Relaxed crystal structures

Cs4PtO4 (C2/m), relaxed in r2SCAN+rVV10:
{"group": "C2/m", "cell": {"a": 10.217, "b": 6.682, "c": 6.539, "beta": 107.21}, "sites": [["Cs", "4i", 0.1888, 0, 0.5937], ["Cs", "4i", 0.3834, 0, 0.1632], ["Pt", "2a", 0, 0, 0], ["O", "8j", 0.1075, 0.2053, 0.1852]]}

Cs2NiO2 (I4/mmm), relaxed in r2SCAN+rVV10:
{"group": "I4/mmm", "cell": {"a": 4.342, "c": 13.496}, "sites": [["Cs", "4e", 0, 0, 0.349], ["Ni", "2a", 0, 0, 0], ["O", "4e", 0, 0, 0.1246]]}

Cs2RuO4 (C2/m), relaxed in r2SCAN+rVV10:
{"group": "C2/m", "cell": {"a": 13.398, "b": 6.308, "c": 8.427, "beta": 120.59}, "sites": [["Cs", "4i", 0.536, 0, 0.2525], ["Cs", "4i", 0.1434, 0, 0.7444], ["Ru", "4i", 0.186, 0, 0.2172], ["O", "4i", 0.3403, 0, 0.3407], ["O", "4i", 0.1289, 0, 0.3659], ["O", "8j", 0.1427, 0.2282, 0.0744]]}

Cs3Ni2O4 (Cmcm), relaxed in r2SCAN+rVV10:
{"group": "Cmcm", "cell": {"a": 6.367, "b": 10.033, "c": 10.794}, "sites": [["Cs", "4c", 0, 0.2913, 0.25], ["Cs", "8f", 0, 0.3414, 0.5785], ["Ni", "4a", 0, 0, 0], ["Ni", "4c", 0, -0.049, 0.25], ["O", "16h", 0.1897, -0.0467, 0.121]]}

Cs3Cu2O4 (Cmcm), relaxed in r2SCAN+rVV10:
{"group": "Cmcm", "cell": {"a": 6.398, "b": 10.071, "c": 11.031}, "sites": [["Cs", "4c", 0, 0.2991, 0.25], ["Cs", "8f", 0, 0.3414, 0.5776], ["Cu", "4a", 0, 0, 0], ["Cu", "4c", 0, -0.0502, 0.25], ["O", "16h", 0.1939, -0.0501, 0.1148]]}

Cs4Cu3O4 (I4/mmm), relaxed in r2SCAN+rVV10:
{"group": "I4/mmm", "cell": {"a": 7.561, "c": 9.271}, "sites": [["Cs", "8f", 0.25, 0.25, 0.25], ["Cu", "2a", 0, 0, 0], ["Cu", "4c", 0, 0.5, 0], ["O", "8i", 0.2621, 0, 0]]}

Cs4Cu3O4 (I-4), relaxed in r2SCAN+rVV10:
{"group": "I-4", "cell": {"a": 7.479, "c": 9.091}, "sites": [["Cs", "8g", 0.1863, 0.1994, 0.2991], ["Cu", "2a", 0, 0, 0], ["Cu", "4f", 0, 0.5, -0.0135], ["O", "8g", 0.2622, 0.0142, 0.0313]]}

Cs3PtO4 (I4/mmm), relaxed in r2SCAN+rVV10:
{"group": "I4/mmm", "cell": {"a": 6.822, "c": 7.658}, "sites": [["Cs", "2b", 0, 0, 0.5], ["Cs", "4d", 0, 0.5, 0.25], ["Pt", "2a", 0, 0, 0], ["O", "8h", 0.1954, 0.1954, 0]]}

Cs3Pd2O4 (Cmcm), relaxed in r2SCAN+rVV10:
{"group": "Cmcm", "cell": {"a": 6.421, "b": 10.238, "c": 11.498}, "sites": [["Cs", "4c", 0, 0.2807, 0.25], ["Cs", "8f", 0, 0.3484, 0.5783], ["Pd", "4a", 0, 0, 0], ["Pd", "4c", 0, -0.0655, 0.25], ["O", "16h", 0.2015, -0.0702, 0.1164]]}

Cs3Ag2O4 (Cmcm), relaxed in r2SCAN+rVV10:
{"group": "Cmcm", "cell": {"a": 6.525, "b": 10.218, "c": 11.943}, "sites": [["Cs", "4c", 0, 0.2983, 0.25], ["Cs", "8f", 0, 0.3456, 0.5759], ["Ag", "4a", 0, 0, 0], ["Ag", "4c", 0, -0.0623, 0.25], ["O", "16h", 0.2084, -0.0662, 0.1099]]}

Cs2PtO4 (I4/mmm), relaxed in r2SCAN+rVV10:
{"group": "I4/mmm", "cell": {"a": 6.619, "c": 7.802}, "sites": [["Cs", "4d", 0, 0.5, 0.25], ["Pt", "2a", 0, 0, 0], ["O", "8h", 0.1964, 0.1964, 0]]}

Cs2PtO2 (I4/mmm), relaxed in r2SCAN+rVV10:
{"group": "I4/mmm", "cell": {"a": 4.414, "c": 13.784}, "sites": [["Cs", "4e", 0, 0, 0.3524], ["Pt", "2a", 0, 0, 0], ["O", "4e", 0, 0, 0.1336]]}

Cs2MnO2 (I4/mmm), relaxed in r2SCAN+rVV10:
{"group": "I4/mmm", "cell": {"a": 4.256, "c": 14.576}, "sites": [["Cs", "4e", 0, 0, 0.3329], ["Mn", "2a", 0, 0, 0], ["O", "4e", 0, 0, 0.1235]]}

Cs2CoO2 (I4/mmm), relaxed in r2SCAN+rVV10:
{"group": "I4/mmm", "cell": {"a": 4.336, "c": 13.81}, "sites": [["Cs", "4e", 0, 0, 0.344], ["Co", "2a", 0, 0, 0], ["O", "4e", 0, 0, 0.1237]]}

Cs3FeO3 (Amm2), relaxed in r2SCAN+rVV10:
{"group": "Amm2", "cell": {"a": 3.989, "b": 12.306, "c": 6.912}, "sites": [["Cs", "2a", 0, 0, 0], ["Cs", "4d", 0, 0.194, 0.4124], ["Fe", "2b", 0.5, 0, 0.6103], ["O", "2b", 0.5, 0, 0.3594], ["O", "4e", 0.5, 0.129, 0.7165]]}

Cs3NiO2 (Pnnm), relaxed in r2SCAN+rVV10:
{"group": "Pnnm", "cell": {"a": 11.533, "b": 6.078, "c": 4.664}, "sites": [["Cs", "2d", 0, 0.5, 0.5], ["Cs", "4g", 0.2653, 0.5719, 0], ["Ni", "2a", 0, 0, 0], ["O", "4g", 0.1062, 0.2072, 0]]}

Cs2MnO2 (I4/mmm), relaxed in HSE06:
{"group": "I4/mmm", "cell": {"a": 4.414, "c": 14.36}, "sites": [["Cs", "4e", 0, 0, 0.3341], ["Mn", "2a", 0, 0, 0], ["O", "4e", 0, 0, 0.1256]]}
